Relaxed surfaces of Cu2HgSnTe2S2 (C2)

Miller indices refer to the conventional cell with roughly a = 13.1 Å, b = 6.0 Å, c = 6.0 Å, beta = 116.2°. A slab's termination, or an adsorbate's site, needn't be the most stable one. Unless it was free, the lattice is the bulk crystal's, which may come from another functional.

A (100) slab with N added as an adsorbate (4 Cu, 2 Hg, 1 N, 4 S, 2 Sn and 4 Te atoms), relaxed in RPBE with the first 11 atoms held:
17
Lattice="6.0409 0 0 0 6.1 0 0 0 26.1933" pbc="T T F"
Te 4.585 1.911 6.984
Cu 0.179 0.082 7.061
S 1.596 4.588 7.356
Hg 3.031 0.301 8.781
Sn 0.129 3.317 8.916
S 1.428 1.835 10.496
Te 4.517 4.82 10.656
Cu 2.929 3.033 11.834
Cu 5.95 0.667 11.86
Te 1.496 4.979 13.037
S 4.449 1.865 13.197
N 4.065 1.529 14.759
Hg 0.506 3.506 15.297
Sn 2.969 5.947 15.369
Cu 3.416 2.78 16.187
S 4.529 4.591 16.738
Te 1.403 1.487 17.12

A (100) slab with N added as an adsorbate (4 Cu, 2 Hg, 1 N, 4 S, 2 Sn and 4 Te atoms), relaxed in RPBE with the first 11 atoms held:
17
Lattice="6.0409 0 0 0 6.1 0 0 0 26.1933" pbc="T T F"
Te 4.585 1.911 6.984
Cu 0.179 0.082 7.061
S 1.596 4.588 7.356
Hg 3.031 0.301 8.781
Sn 0.129 3.317 8.916
S 1.428 1.835 10.496
Te 4.517 4.82 10.656
Cu 2.929 3.033 11.834
Cu 5.95 0.667 11.86
Te 1.496 4.979 13.037
S 4.449 1.865 13.197
N 2.456 5.263 14.777
Hg 5.909 3.485 14.966
Sn 3.504 0.849 15.286
Cu 3.22 4.148 16.249
S 4.963 5.491 16.655
Te 1.699 2.295 16.908

A (100) slab (4 Cu, 2 Hg, 4 S, 2 Sn and 4 Te atoms), relaxed in RPBE with the first 11 atoms held:
16
Lattice="6.0409 0 0 0 6.1 0 0 0 26.1933" pbc="T T F"
Te 4.585 1.911 6.984
Cu 0.179 0.082 7.061
S 1.596 4.588 7.356
Hg 3.031 0.301 8.781
Sn 0.129 3.317 8.916
S 1.428 1.835 10.496
Te 4.517 4.82 10.656
Cu 2.929 3.033 11.834
Cu 5.95 0.667 11.86
Te 1.496 4.979 13.037
S 4.449 1.865 13.197
Sn 3.155 0.381 14.779
Hg 0.024 3.396 14.911
S 4.62 5.204 16.334
Cu 3.2 3.615 16.637
Te 1.567 1.784 16.713

A (100) slab with O added as an adsorbate (4 Cu, 2 Hg, 1 O, 4 S, 2 Sn and 4 Te atoms), relaxed in RPBE with the first 11 atoms held:
17
Lattice="6.0409 0 0 0 6.1 0 0 0 26.1933" pbc="T T F"
Te 4.585 1.911 6.984
Cu 0.179 0.082 7.061
S 1.596 4.588 7.356
Hg 3.031 0.301 8.781
Sn 0.129 3.317 8.916
S 1.428 1.835 10.496
Te 4.517 4.82 10.656
Cu 2.929 3.033 11.834
Cu 5.95 0.667 11.86
Te 1.496 4.979 13.037
S 4.449 1.865 13.197
Sn 3.248 0.359 14.657
Hg 0.441 4.231 15.537
O 1.642 1.061 15.718
S 4.533 5.622 16.611
Cu 3.2 3.965 16.956
Te 1.471 2.269 17.296

A (100) slab with CO added as an adsorbate (1 C, 4 Cu, 2 Hg, 1 O, 4 S, 2 Sn and 4 Te atoms), relaxed in RPBE with the first 11 atoms held:
18
Lattice="6.0409 0 0 0 6.1 0 0 0 26.1933" pbc="T T F"
Te 4.585 1.911 6.984
Cu 0.179 0.082 7.061
S 1.596 4.588 7.356
Hg 3.031 0.301 8.781
Sn 0.129 3.317 8.916
S 1.428 1.835 10.496
Te 4.517 4.82 10.656
Cu 2.929 3.033 11.834
Cu 5.95 0.667 11.86
Te 1.496 4.979 13.037
S 4.449 1.865 13.197
Sn 3.163 0.361 14.761
Hg 0.034 3.397 14.912
S 4.577 5.15 16.32
Te 1.638 1.844 16.668
Cu 3.539 3.466 17.389
C 4.126 2.942 19.074
O 4.376 2.548 20.125

A (100) slab (4 Cu, 2 Hg, 4 S, 2 Sn and 4 Te atoms), relaxed in r2SCAN+rVV10:
16
Lattice="5.87 0 0 0 5.8862 0 0 0 25.895" pbc="T T F"
Te 4.439 1.811 8.193
Cu 0.236 0.062 8.351
S 1.629 4.359 8.545
Hg 2.877 0.324 9.99
Sn 0.119 3.19 10.063
S 1.364 1.73 11.629
Te 4.363 4.627 11.771
Cu 2.821 2.896 12.935
Cu 5.756 0.595 12.96
Te 1.428 4.749 14.124
S 4.299 1.76 14.266
Sn 3.054 0.3 15.832
Hg 5.812 3.166 15.905
S 4.564 5.017 17.35
Cu 3.171 3.428 17.544
Te 1.504 1.679 17.702

A (100) slab with Cu2Hg2S2Te2 beyond the crystal's formula (10 Cu, 6 Hg, 10 S, 4 Sn and 10 Te atoms), relaxed in r2SCAN+rVV10:
40
Lattice="5.87 0 0 0 11.7725 0 0 0 31.7088" pbc="T T F"
Hg 2.894 0.232 8.43
Te 4.784 10.196 8.561
S 1.178 1.833 8.817
Cu 5.867 0.321 10.009
Cu 2.611 2.314 10.444
Cu 3.57 9.13 10.51
Te 1.577 4.604 11.007
Te 1.496 10.363 11.335
S 4.493 7.332 11.39
S 4.418 1.487 11.451
Hg 0.037 3.246 12.839
Sn 3.064 6.029 12.866
Sn 3.101 0.108 13.016
Hg 5.659 8.896 13.037
S 4.334 4.58 14.461
Te 1.425 1.583 14.646
S 4.346 10.475 14.636
Te 1.517 7.451 14.686
Cu 2.889 3.408 15.784
Cu 5.792 5.726 15.777
Cu 2.857 9.318 15.932
Cu 5.824 11.636 15.925
Te 4.452 7.593 17.023
Te 4.36 1.688 17.063
S 1.411 4.569 17.073
S 1.399 10.463 17.248
Sn 0.166 3.163 18.693
Hg 2.724 6.147 18.672
Sn 0.129 9.014 18.843
Hg 2.972 0.025 18.87
S 1.483 1.784 20.258
S 1.558 7.712 20.319
Te 4.431 4.681 20.374
Te 4.512 10.44 20.702
Cu 0.635 5.914 21.199
Cu 5.546 0.958 21.265
Cu 2.932 2.95 21.7
S 4.113 1.438 22.892
Te 1.849 4.848 23.148
Hg 5.829 3.039 23.279

A (100) slab with Hg2 beyond the crystal's formula (4 Cu, 4 Hg, 4 S, 2 Sn and 4 Te atoms), relaxed in r2SCAN+rVV10:
18
Lattice="5.87 0 0 0 5.8862 0 0 0 31.7088" pbc="T T F"
Hg 1.675 1.678 8.989
Cu 3.172 2.773 11.012
Te 1.651 4.673 11.141
S 4.715 1.343 11.427
Hg 0.132 3.099 12.895
Sn 3.256 0.14 12.979
S 4.503 4.551 14.523
Te 1.637 1.574 14.696
Cu 0.089 5.715 15.832
Cu 3.024 3.443 15.876
Te 4.572 1.698 17.013
S 1.568 4.607 17.186
Sn 0.321 3.131 18.73
Hg 3.067 0.172 18.814
S 1.78 1.928 20.281
Te 4.586 4.484 20.568
Cu 0.237 0.498 20.697
Hg 4.609 1.593 22.72

A (100) slab (6 Cu, 3 Hg, 6 S, 3 Sn and 6 Te atoms), relaxed in r2SCAN+rVV10:
24
Lattice="5.87 0 0 0 5.8862 0 0 0 31.7046" pbc="T T F"
Te 4.468 1.82 8.192
Cu 0.26 0.067 8.345
S 1.657 4.368 8.548
Hg 2.921 0.317 9.988
Sn 0.148 3.195 10.065
S 1.403 1.732 11.615
Te 4.398 4.63 11.786
Cu 2.837 2.901 12.939
Cu 5.818 0.592 12.95
S 4.331 1.745 14.229
Te 1.47 4.758 14.156
Sn 3.099 0.328 15.852
Hg 5.696 3.271 15.852
Te 1.47 1.785 17.549
S 4.331 4.798 17.476
Cu 5.818 0.065 18.754
Cu 2.837 3.642 18.766
Te 4.398 1.913 19.919
S 1.403 4.811 20.089
Sn 0.148 3.348 21.64
Hg 2.921 0.339 21.716
S 1.657 2.174 23.156
Cu 0.26 0.59 23.359
Te 4.468 4.722 23.513

A (111) slab (8 Cu, 4 Hg, 8 S, 4 Sn and 8 Te atoms), relaxed in r2SCAN+rVV10 with the first 16 atoms held:
32
Lattice="7.099 0 0 -0.0773 8.3125 0 0 0 25.6839" pbc="T T F"
Cu 4.77 4.29 10.542
Hg 1.146 1.931 10.675
Sn 0.981 6.303 10.853
Cu 4.477 7.998 10.903
Te 5.579 2 11.493
S 5.684 6.159 11.47
Te 2.469 4.144 11.741
S 2.345 8.198 11.682
Cu 2.421 0.1 13.943
Hg 5.818 6.054 14.077
Sn 5.73 2.113 14.255
Cu 2.127 3.808 14.304
S 3.334 1.969 14.872
Te 3.152 6.122 14.894
S -0.005 4.008 15.084
Te 0.042 8.266 15.142
Sn 3.46 2.297 6.799
Cu 0.197 0.298 7.977
Cu 6.965 3.918 8.026
Hg 3.691 6.103 7.979
Te 0.916 6.236 8.015
S 1.241 2.205 8.067
Te 4.821 0.244 8.324
S 4.798 3.932 8.299
Cu 7.057 4.144 17.383
Hg 3.327 1.892 17.661
Sn 3.242 6.16 17.677
Cu 6.757 7.883 17.685
Te 0.681 1.874 18.341
S 0.857 6.046 18.256
S 4.575 8.075 18.328
Te 4.766 4.061 18.646

A (22-1) slab (10 Cu, 5 Hg, 10 S, 5 Sn and 10 Te atoms), relaxed in r2SCAN+rVV10 with the first 14 atoms held:
40
Lattice="7.099 0 0 0.0271 11.0574 0 0 0 26.577" pbc="T T F"
Te 1.52 7.785 11.087
Cu 0.195 3.379 11.281
S 2.327 4.021 11.765
Sn 1.369 10.291 12.254
S 3.765 10.915 12.36
Cu 2.329 6.026 12.834
Te 4.63 7.188 13.161
Hg 3.603 2.305 13.266
Te 6.27 3.032 13.644
Cu 4.972 9.684 13.838
S 7.104 10.326 14.323
Sn 6.118 5.538 14.812
S 1.415 6.163 14.917
Cu 7.078 1.273 15.391
S 1.257 9.242 7.169
Sn 6.378 7.785 7.529
Te 2.412 5.639 7.723
Te 3.931 1.502 8.371
Hg 1.525 0.187 8.559
Cu 0.111 5.453 8.579
Cu 2.552 8.064 8.654
S 4.671 8.885 9.08
Sn 3.534 3.959 9.602
S 5.877 4.667 10.084
Cu 4.627 10.871 10.222
Te 6.946 0.899 10.611
Hg 5.888 7.345 10.729
Te 2.295 2.456 15.769
Hg 1.11 8.635 15.992
Te 3.898 9.351 16.18
Cu 2.44 4.959 16.541
S 4.707 5.454 16.838
Cu 5.252 7.554 17.304
S 6.043 1.462 17.427
Sn 3.601 0.721 17.523
Hg 6.563 3.853 18
Cu 0.648 0.893 18.587
Te 0.227 8.036 18.57
Te 1.414 5.502 18.866
S 2.506 0.76 19.614

A (31-1) slab (8 Cu, 4 Hg, 8 S, 4 Sn and 8 Te atoms), relaxed in r2SCAN+rVV10 with the first 16 atoms held:
32
Lattice="7.1891 0 0 -0.1029 8.3123 0 0 0 25.5119" pbc="T T F"
Te 0.283 4.279 10.499
S 0.252 0.021 10.562
S 3.546 2.137 10.711
Te 3.47 6.291 10.854
Cu 2.39 0.262 11.292
Hg 6.057 2.061 11.427
Sn 6.131 6.436 11.602
Cu 2.602 3.976 11.654
Te 2.782 0.142 13.858
S 2.649 4.196 13.921
S 5.942 6.312 14.07
Te 5.969 2.154 14.213
Cu 4.786 4.437 14.651
Hg 1.265 6.236 14.786
Sn 1.441 2.299 14.962
Cu 4.998 8.151 15.013
Te 5.011 0.149 7.115
Te 1.003 2.168 7.334
S 0.825 6.317 7.383
S 4.806 4.266 7.462
Hg 3.25 6.345 7.883
Cu 7.014 4.419 7.958
Sn 3.628 2.29 8.212
Cu 0.052 8.198 8.266
Te 5.086 4.466 17.254
S 5.044 8.234 17.283
Cu 0.125 0.234 17.535
S 1.287 2.136 17.469
Hg 3.906 2.051 17.586
Cu 0.361 4.124 17.612
Te 1.37 6.408 17.655
Sn 3.981 6.553 18.923

A (11-2) slab (8 Cu, 4 Hg, 8 S, 4 Sn and 8 Te atoms), relaxed in r2SCAN+rVV10 with the first 13 atoms held:
32
Lattice="7.099 0 0 0.1044 10.9812 0 0 0 24.3392" pbc="T T F"
Cu 4.651 3.017 10.293
Te 6.27 7.739 10.389
Hg 3.603 6.954 10.627
S 4.65 0.836 10.929
Cu 2.518 0.038 11.031
S 3.737 4.57 11.688
Sn 1.342 4.05 12.049
Te 2.28 8.761 12.29
Cu 7.078 7.701 12.868
Te 1.493 1.441 12.964
Hg 5.926 0.656 13.202
S 7.077 5.52 13.504
Cu 4.944 4.722 13.606
Te 4.578 10.682 7.149
Te 4.206 2.481 7.523
S 2.766 7.16 8.225
Cu 2.718 9.356 8.281
Hg 1.797 2.441 8.682
Cu 0.935 6.462 9.133
S 1.36 10.893 9.135
Sn 6.085 10.343 9.491
Te 7.014 4.153 9.64
S 6.091 9.212 14.235
Sn 3.672 8.683 14.68
Te 4.695 2.428 14.976
Cu 2.309 1.347 15.496
Hg 1.514 4.875 15.477
Te 3.983 6.108 15.639
Cu 0.562 9.924 15.57
S 2.593 10.183 16.276
Sn 6.618 1.225 16.717
S 1.349 2.863 16.912

A (210) slab (10 Cu, 5 Hg, 10 S, 5 Sn and 10 Te atoms), relaxed in r2SCAN+rVV10 with the first 8 atoms held:
40
Lattice="5.8862 0 0 0.2188 16.5177 0 0 0 22.9071" pbc="T T F"
Hg 0.219 1.979 11.343
S 1.743 8.003 11.294
Te 1.925 16.138 11.269
Cu 0.588 6.05 11.399
Cu 5.955 14.311 11.402
S 1.747 4.091 11.514
Sn 0.328 10.02 11.559
Te 1.784 12.374 11.638
Te 1.67 3.732 7.13
Sn 5.999 14.262 7.124
S 1.693 12.299 7.235
S 1.913 8.472 7.335
Te 1.993 16.391 7.267
Hg 0.904 6.313 7.662
Cu 0.899 10.343 7.795
Cu 0.35 1.782 8.074
Te 4.706 10.032 9.224
Hg 3.217 12.504 9.215
Cu 2.883 8.155 9.321
Cu 3.574 16.222 9.286
S 4.467 1.708 9.354
S 4.894 14.416 9.434
Sn 3.169 3.835 9.457
Te 4.61 6.22 9.548
Te 4.788 5.845 13.32
S 4.717 14.134 13.343
Cu 2.987 4.015 13.404
S 4.713 10.244 13.502
Hg 3.083 8.03 13.637
Cu 3.489 12.207 13.636
Sn 3.415 16.236 13.609
Te 4.681 2.059 13.781
Cu 0.53 10.039 14.888
Hg 0.827 14.066 14.989
Cu 1.01 1.897 15.052
S 1.933 3.862 15.38
S 1.926 16.357 15.519
Sn 0.231 5.606 15.821
Te 2.09 11.84 15.762
Te 1.677 8.098 16

A (51-3) slab (12 Cu, 6 Hg, 12 S, 6 Sn and 12 Te atoms), relaxed in r2SCAN+rVV10 with the first 19 atoms held:
48
Lattice="7.1891 0 0 -2.4995 15.8395 0 0 0 24.5978" pbc="T T F"
Cu -0.103 8.719 10.407
Hg 1.235 12.573 10.666
Sn 5.954 4.918 10.758
Cu 5.005 0.727 10.973
Te 1.426 4.207 11.031
S 3.746 12.006 11.109
S 4.643 15.82 11.155
Te 2.216 7.901 11.276
Cu 4.69 13.78 12.169
Hg 1.338 1.794 12.428
Sn 3.557 9.979 12.521
Cu 2.609 5.787 12.736
Te -0.97 9.267 12.794
S 3.849 1.227 12.872
S 4.746 5.041 12.918
Te -0.18 12.961 13.038
Cu 4.793 3 13.932
Hg -1.059 6.855 14.191
Sn 1.161 15.039 14.283
S 2.112 5.626 7.328
Te 3.487 10.022 7.505
S 1.559 1.68 7.584
Sn 0.687 9.386 7.555
Te 4.467 13.704 7.761
Hg 6.579 2.337 8.156
Cu 0.413 6.559 8.236
Cu 2.054 3.733 8.507
Hg 3.352 7.45 8.48
Cu 4.806 11.57 9.145
Te 1.656 14.86 9.098
Sn -1.099 15.442 9.107
S -0.243 10.785 9.423
Te 4.429 2.94 9.503
S 5.887 7.014 9.465
S 1.333 6.114 14.541
Cu 0.193 10.845 14.614
Te 3.684 13.949 14.621
Te -0.068 2.206 14.829
S 2.335 9.903 14.779
Cu 2.71 7.726 15.226
Cu -1.937 15.668 15.489
Hg 4.285 10.946 15.81
Te 3.951 3.848 16.3
Sn 1.096 4.392 16.397
Cu -0.561 13.458 16.398
S 0.072 15.524 16.402
Te 4.559 6.589 16.534
S -0.735 11.33 16.646

A (31-2) slab (8 Cu, 4 Hg, 8 S, 4 Sn and 8 Te atoms), relaxed in r2SCAN+rVV10 with the first 13 atoms held:
32
Lattice="7.1891 0 0 -0.1031 10.9224 0 0 0 24.3533" pbc="T T F"
Cu 4.902 10.883 10.644
S 7.04 10.117 10.704
Sn 5.954 4.132 11.108
Te 1.426 3.386 11.263
Cu 7.087 7.94 11.375
Te 2.216 6.992 12.101
Hg 1.338 0.779 12.253
S 3.849 0.148 12.599
Cu 2.609 4.671 13.201
S 4.746 3.904 13.26
Sn 3.557 8.842 13.665
Te 6.219 8.095 13.82
Cu 4.793 1.727 13.932
S 1.567 1.429 7.464
S 2.191 5.332 7.805
Hg 6.613 2.055 8.126
Sn 0.973 9.887 8.318
Cu 2.115 3.289 8.693
Te 3.8 9.586 8.718
Cu 0.446 5.873 8.889
Hg 3.229 6.974 9.343
Te 4.451 2.343 9.567
S 5.964 6.391 10.133
Te 7.165 0.868 14.729
S 1.244 4.81 14.98
Hg 5.921 5.62 14.972
Cu 0.724 9.469 15.145
Cu 2.673 6.259 15.9
S 2.563 8.506 15.875
Te 3.879 2.185 16.398
Sn 1.07 2.841 16.545
Te 4.422 4.835 17.146

A (011) slab (12 Cu, 6 Hg, 12 S, 6 Sn and 12 Te atoms), relaxed in r2SCAN+rVV10 with the first 19 atoms held:
48
Lattice="8.3129 0 0 -4.013 12.2891 0 0 0 25.6279" pbc="T T F"
Te 2.131 2.477 10.628
S 6.286 2.609 10.567
Hg -1.854 10.279 11.07
Sn 2.085 10.209 11.275
S 0.203 11.766 11.689
Te 4.258 11.865 11.722
Cu 4.068 6.924 11.897
Cu 0.357 6.776 12.316
S 2.207 8.076 12.531
Te -1.948 7.944 12.593
Hg 6.393 3.458 13.035
Sn 2.019 3.387 13.24
S 0.137 4.945 13.654
Te 4.192 5.044 13.686
Cu 4.002 0.103 13.862
Cu -3.722 12.244 14.281
S 2.141 1.255 14.496
Te 6.299 1.123 14.558
Hg 2.314 8.926 15
Sn -2.208 11.615 6.859
Te 3.896 1.158 7.723
S 0.129 0.996 7.779
Hg 2.249 12.145 7.841
Te 2.17 9.41 8.581
S -2.106 9.647 8.583
Sn 6.091 4.405 8.751
Cu -0.21 8.581 8.793
Cu 4.48 8.304 8.94
Hg 2.264 5.123 9.748
Te -0.177 6.268 9.767
S 4.459 6.257 9.757
Cu -0.167 1.476 9.952
Cu 4.436 1.294 10.283
Sn -2.063 8.717 15.271
S 4.398 10.378 15.54
Te 0.082 10.493 15.569
Cu 0.041 5.608 15.852
Cu 4.519 5.417 16.225
S -1.897 6.64 16.502
Te 2.288 6.644 16.541
Sn 6.306 2.162 17.136
Hg 2.236 1.977 17.22
S 4.337 3.51 17.46
Cu 4.276 11.484 17.45
Te 0.139 3.777 17.71
Cu 0.384 11.645 17.782
S 6.404 0.012 18.316
Te -1.895 11.903 18.648

A (110) slab (12 Cu, 6 Hg, 12 S, 6 Sn and 12 Te atoms), relaxed in r2SCAN+rVV10 with the first 22 atoms held:
48
Lattice="7.099 0 0 -2.3998 10.7939 0 0 0 29.998" pbc="T T F"
S 0.022 4.743 11.871
S 2.372 10.14 11.871
Hg 3.496 1.569 12.379
Hg -1.254 6.966 12.379
Te 0.829 1.107 13.057
Te 3.179 6.504 13.057
Cu 0.021 3.484 13.762
Cu 2.37 8.881 13.762
Te 4.819 2.615 14.601
Te 0.069 8.012 14.601
Sn 3.33 4.851 15.273
Sn -1.419 10.248 15.273
S 0.935 4.351 15.661
S 3.284 9.748 15.661
Cu 4.477 0.739 16.38
Cu -0.272 6.136 16.38
S 2.345 0.403 17.111
S 4.694 5.8 17.111
Hg 1.069 2.625 17.619
Hg 3.418 8.022 17.619
Te 5.502 2.164 18.297
Te 0.752 7.56 18.297
Te 0.667 10.493 7.646
Te 5.774 5.528 7.711
Hg 5.48 0.582 8.103
Cu 2.87 1.768 9.057
Te 2.342 6.776 9.073
Cu 4.78 7.256 9.249
Te 0.309 1.741 9.428
Sn 5.808 4.027 9.912
Sn 1.025 8.953 10.097
S 3.467 3.334 10.47
S -1.425 8.786 10.514
Cu 2.137 5.16 11.06
Cu 4.45 10.592 11.128
Cu 4.751 4.578 19.032
Cu -0.036 9.957 19.036
Te 2.435 3.615 19.841
Te 4.746 9.069 19.889
Sn 0.735 5.725 20.405
Sn 5.852 0.673 20.585
S 3.326 0.191 20.892
S 5.568 5.229 21.044
Cu 4.147 6.912 21.124
Cu 1.695 1.669 21.293
Hg 1.403 8.85 21.793
S 2.195 6.679 22.238
S -0.145 1.504 22.468

A (30-1) slab (10 Cu, 5 Hg, 10 S, 5 Sn and 10 Te atoms), relaxed in r2SCAN+rVV10:
40
Lattice="5.87 0 0 0 16.6972 0 0 0 22.9129" pbc="T T F"
Te 4.716 12.347 6.971
S 4.32 8.712 7.272
Sn 0.489 14.7 7.282
S 4.449 4.069 7.401
Te 4.29 16.629 7.445
Hg 5.108 6.476 7.632
Cu 5.406 2.142 7.899
Cu 5.705 10.227 8.044
Cu 3.064 8.576 9.124
Hg 3.086 12.634 9.142
Te 1.615 1.753 9.229
Sn 3.086 4.122 9.424
Te 1.575 6.433 9.43
S 1.6 10.319 9.37
S 1.475 14.62 9.622
Cu 3.033 16.253 9.67
Te 4.459 8.159 11.29
Cu 0.073 14.668 11.407
S 4.476 16.433 11.419
Hg 5.772 2.008 11.456
S 4.476 4.28 11.494
Cu 0.073 6.045 11.506
Sn 0.288 10.356 11.456
Te 4.459 12.554 11.623
Cu 3.033 4.459 13.243
S 1.475 6.092 13.29
S 1.6 10.394 13.543
Te 1.575 14.279 13.482
Sn 3.086 16.59 13.489
Te 1.615 2.262 13.684
Hg 3.086 8.078 13.771
Cu 3.064 12.137 13.789
Cu 5.705 10.486 14.869
Cu 5.406 1.874 15.014
Hg 5.108 14.236 15.281
Te 4.29 4.084 15.468
S 4.449 16.644 15.512
Sn 0.489 6.013 15.631
S 4.32 12 15.641
Te 4.716 8.366 15.942
